Relaxed crystal structures

V3B8 (Fmmm), relaxed in r2SCAN:
{"group": "Fmmm", "cell": {"a": 5.934, "b": 10.281, "c": 5.935}, "sites": [["V", "4b", 0, 0, 0.5], ["V", "8e", 0.25, 0.25, 0], ["B", "16m", 0, 0.1656, 0.2447], ["B", "16k", 0.25, 0.0829, 0.25]]}

VB3 (R-3m), relaxed in r2SCAN:
{"group": "R-3m", "cell": {"a": 5.179, "c": 8.674}, "sites": [["V", "6c", 0, 0, 0.3337], ["B", "18g", 0.3346, 0, 0.5]]}

VB3 (C2/m), relaxed in r2SCAN:
{"group": "C2/m", "cell": {"a": 7.586, "b": 2.942, "c": 5.89, "beta": 110.31}, "sites": [["V", "4i", 0.1914, 0, 0.1668], ["B", "4i", 0.0554, 0, 0.7162], ["B", "4i", 0.19, 0, 0.5257], ["B", "4i", 0.462, 0, 0.1229]]}

V2BeB5 (Cm), relaxed in r2SCAN:
{"group": "Cm", "cell": {"a": 7.836, "b": 2.987, "c": 5.893, "beta": 111.34}, "sites": [["V", "2a", 0.1914, 0, 0.1668], ["V", "2a", 0.8143, 0, 0.8507], ["Be", "2a", 0.0553, 0, 0.7023], ["B", "2a", 0.9452, 0, 0.2937], ["B", "2a", 0.2168, 0, 0.5359], ["B", "2a", 0.804, 0, 0.4694], ["B", "2a", 0.4634, 0, 0.1358], ["B", "2a", 0.5402, 0, 0.897]]}

VIrB (Pnma), relaxed in PBEsol:
{"group": "Pnma", "cell": {"a": 5.789, "b": 3.444, "c": 6.679}, "sites": [["V", "4c", 0.0212, 0.25, 0.6737], ["Ir", "4c", 0.1609, 0.25, 0.0613], ["B", "4c", 0.7722, 0.25, 0.1294]]}

LiV3B8 (P6/mmm), relaxed in r2SCAN:
{"group": "P6/mmm", "cell": {"a": 2.966, "c": 12.772}, "sites": [["Li", "1a", 0, 0, 0], ["V", "2e", 0, 0, 0.2653], ["V", "1b", 0, 0, 0.5], ["B", "4h", "1/3", "2/3", 0.1442], ["B", "4h", "1/3", "2/3", 0.3814]]}

V3GaB8 (P6/mmm), relaxed in r2SCAN:
{"group": "P6/mmm", "cell": {"a": 2.982, "c": 13.099}, "sites": [["Ga", "1a", 0, 0, 0], ["V", "2e", 0, 0, 0.2715], ["V", "1b", 0, 0, 0.5], ["B", "4h", "1/3", "2/3", 0.1522], ["B", "4h", "1/3", "2/3", 0.3847]]}

V3GaB8 (P-6m2), relaxed in r2SCAN:
{"group": "P-6m2", "cell": {"a": 2.978, "c": 13.316}, "sites": [["Ga", "1c", "1/3", "2/3", 0], ["V", "2g", 0, 0, 0.2742], ["V", "1b", 0, 0, 0.5], ["B", "2h", "1/3", "2/3", 0.161], ["B", "2i", "2/3", "1/3", 0.1607], ["B", "2h", "1/3", "2/3", 0.3862], ["B", "2i", "2/3", "1/3", 0.3869]]}

V3GaB8 (P-6m2), relaxed in PBEsol:
{"group": "P-6m2", "cell": {"a": 2.973, "c": 13.188}, "sites": [["Ga", "1c", "1/3", "2/3", 0], ["V", "2g", 0, 0, 0.2739], ["V", "1b", 0, 0, 0.5], ["B", "2h", "1/3", "2/3", 0.1612], ["B", "2i", "2/3", "1/3", 0.1597], ["B", "2h", "1/3", "2/3", 0.3861], ["B", "2i", "2/3", "1/3", 0.3868]]}

V3ZnB8 (P6/mmm), relaxed in r2SCAN:
{"group": "P6/mmm", "cell": {"a": 2.978, "c": 12.804}, "sites": [["Zn", "1a", 0, 0, 0], ["V", "2e", 0, 0, 0.2672], ["V", "1b", 0, 0, 0.5], ["B", "4h", "1/3", "2/3", 0.1435], ["B", "4h", "1/3", "2/3", 0.3822]]}

V3AlB8 (P-6m2), relaxed in r2SCAN:
{"group": "P-6m2", "cell": {"a": 2.97, "c": 13.232}, "sites": [["Al", "1c", "1/3", "2/3", 0], ["V", "2g", 0, 0, 0.2733], ["V", "1b", 0, 0, 0.5], ["B", "2h", "1/3", "2/3", 0.1615], ["B", "2i", "2/3", "1/3", 0.151], ["B", "2h", "1/3", "2/3", 0.3855], ["B", "2i", "2/3", "1/3", 0.3856]]}

VRuB2 (Pmc21), relaxed in r2SCAN:
{"group": "Pmc2_1", "cell": {"a": 2.912, "b": 4.325, "c": 5.932}, "sites": [["V", "2a", 0, 0.8701, 0.177], ["Ru", "2b", 0.5, 0.6399, 0.8172], ["B", "2a", 0, 0.3547, 0.0252], ["B", "2b", 0.5, 0.143, 0.9629]]}

VReB2 (I41md), relaxed in r2SCAN:
{"group": "I4_1md", "cell": {"a": 3.027, "c": 16.389}, "sites": [["V", "4a", 0, 0, 0.818], ["Re", "4a", 0, 0, 0.4234], ["B", "4a", 0, 0, 0.9684], ["B", "4a", 0, 0, 0.2811]]}
